Relaxed structures from a DFT study of an interstitial O2 molecule in amorphous Ga2O3

They can include metastable forms and reference structures, such as a clean host or a free molecule. Learned potentials proposed many of the starting structures, and made any amorphous part.

A periodic cell (Ga72O110, charge -2), relaxed in HSE06:
182
Lattice="12.8758 0 0 0 12.8758 0 0 0 12.8758" pbc="T T T"
O 1.724 0.814 0.146
O 0.08 3.141 0.055
O 3.017 3.444 0.192
Ga 11.141 9.564 0.223
O 1.256 11.102 0.215
O 7.864 6.266 0.352
Ga 11.361 2.274 0.732
Ga 3.872 7.836 0.838
Ga 1.554 2.47 0.878
O 2.773 6.359 0.88
O 12.054 0.508 1.019
Ga 4.768 3.116 0.952
O 8.284 12.108 0.952
O 4.67 1.226 1.139
O 10.795 4.391 1.145
O 12.674 9.093 1.108
Ga 6.935 10.819 1.142
Ga 6.684 7.428 1.233
O 6.368 4.085 1.287
O 7.533 9.075 1.401
O 9.544 2.094 1.457
Ga 12.255 5.483 1.482
O 10.312 9.369 1.898
Ga 1.113 10.274 1.902
Ga 8.853 0.53 2.141
O 4.829 8.581 2.204
O 5.553 11.445 2.173
Ga 2.687 5.184 2.271
O 0.824 4.866 2.485
O 11.388 6.742 2.531
O 2.733 10.835 2.465
Ga 5.502 0.379 2.581
O 11.746 2.413 2.643
O 3.894 3.753 2.557
O 1.581 2.372 2.746
Ga 11.893 8.502 2.689
O 7.179 1.151 2.8
Ga 7.018 4.748 2.848
O 6.285 6.447 2.775
Ga 8.796 9.243 2.846
Ga 12.011 0.187 2.856
Ga 10.02 3.243 3.009
O 8.84 4.751 3.048
Ga 4.256 10.275 3.11
O 0.002 11.392 3.109
O 0.89 8.765 3.202
O 10.191 12.802 3.279
Ga 0.124 3.415 3.547
O 3.327 6.332 3.567
O 8.855 7.54 3.646
O 8.019 10.705 3.567
Ga 10.108 6.028 3.693
Ga 3.179 2.489 3.804
Ga 4.936 7.342 3.827
O 4.402 1.005 3.925
O 11.179 4.431 4.091
O 6.473 3.678 4.282
O 9.251 2.163 4.411
O 11.359 9.21 4.381
Ga 7.409 2.031 4.523
O 3.787 8.828 4.497
O 12.271 0.885 4.614
Ga 2.002 8.409 4.558
O 6.249 8.417 4.707
Ga 12.685 10.471 4.733
O 4.639 11.211 4.797
Ga 10.393 0.713 5.06
Ga 7.726 7.445 5.143
O 6.915 0.322 5.246
O 2.296 1.436 5.182
O 3.097 3.845 5.22
Ga 7.801 11.484 5.168
O 0.398 3.843 5.327
Ga 3.643 12.807 5.348
Ga 3.198 5.664 5.391
O 10.817 6.53 5.397
O 5.052 6.123 5.495
O 1.741 6.889 5.521
O 1.168 9.612 5.714
Ga 5.214 9.675 5.725
O 7.844 5.694 5.84
Ga 10.579 8.308 5.782
Ga 0.596 0.222 5.943
Ga 11.866 4.986 5.907
O 9.344 12.164 5.929
Ga 6.282 4.572 5.977
O 12.113 11.662 6.032
O 8.788 8.611 6.111
O 2.131 11.994 6.058
Ga 1.726 2.896 6.231
O 6.825 10.502 6.432
O 6.925 2.696 6.569
Ga 6.323 0.874 6.891
O 10.428 1.405 6.872
O 4.563 0.446 7.026
O 0.573 1.587 7.169
O 4.607 8.674 7.167
O 11.313 9.162 7.21
Ga 1.921 10.433 7.227
O 12.859 5.969 7.328
O 11.038 4.227 7.449
O 3.107 6.119 7.43
Ga 1.427 7.099 7.358
Ga 5.083 6.862 7.53
Ga 9.368 0.071 7.625
O 6.986 7.393 7.63
Ga 7.575 9.191 7.569
O 5.484 5.002 7.66
Ga 8.312 6.037 7.686
Ga 11.71 10.919 7.76
O 2.179 3.401 7.941
O 7.702 0.662 8.073
O 0.591 11.379 8.136
Ga 11.066 2.535 8.169
O 9.923 6.674 8.2
O 1.447 8.703 8.239
O 3.529 10.804 8.185
Ga 7.859 2.675 8.334
O 7.851 4.533 8.592
Ga 3.909 12.574 8.621
Ga 11.556 5.678 8.662
O 10.523 12.047 8.681
Ga 2.822 4.886 8.811
Ga 10.552 8.477 8.784
O 8.933 9.288 8.826
Ga 1.276 2.057 8.916
Ga 4.621 9.336 8.974
O 6.459 9.91 9.088
O 2.295 0.442 9.207
O 9.459 2.329 9.226
O 12.354 2.333 9.429
O 6.288 2.593 9.368
Ga 5.952 4.428 9.379
O 4.871 7.448 9.421
O 11.861 7.422 9.495
O 11.672 10.016 9.609
O 1.81 6.035 9.819
Ga 0.426 9.02 9.817
Ga 1.068 12.039 9.759
O 4.115 4.19 9.874
O 5.276 12.615 9.865
O 12.082 5.01 10.332
Ga 7.861 9.725 10.293
O 1.608 10.434 10.429
O 1.604 3.005 10.554
Ga 10.815 11.68 10.609
Ga 5.79 1.593 10.85
O 4.274 9.739 10.76
O 12.632 12.701 10.796
O 6.436 5.482 10.855
Ga 5.847 7.226 10.942
Ga 12.658 3.381 11.012
O 9.021 10.903 10.977
Ga 9.185 1.984 11.068
O 2.446 5.976 11.124
O 7.539 8.101 11.11
Ga 5.189 11.269 11.125
O 3.959 1.466 11.243
Ga 3.312 3.255 11.244
Ga 11.794 6.809 11.318
O 9.891 0.329 11.44
O 7.441 1.003 11.403
O 10.021 5.934 11.44
O 0.387 8.105 11.374
O 10.83 2.824 11.78
O 8.417 3.575 11.906
Ga 8.299 12.311 11.946
O 5.517 3.202 12.034
O 10.434 8.264 12.03
Ga 2.574 10.303 11.977
Ga 8.901 7.249 12.052
O 6.694 11.033 12.133
Ga 1.564 7.059 12.348
O 11.379 11.155 12.342
Ga 9.976 4.4 12.373
Ga 6.892 4.466 12.383
O 3.851 11.652 12.359
Ga 0.019 12.346 12.618
Ga 3.462 0.489 12.749
O 5.381 7.405 12.742
O 12.813 6.178 12.812
O 2.575 8.689 12.829
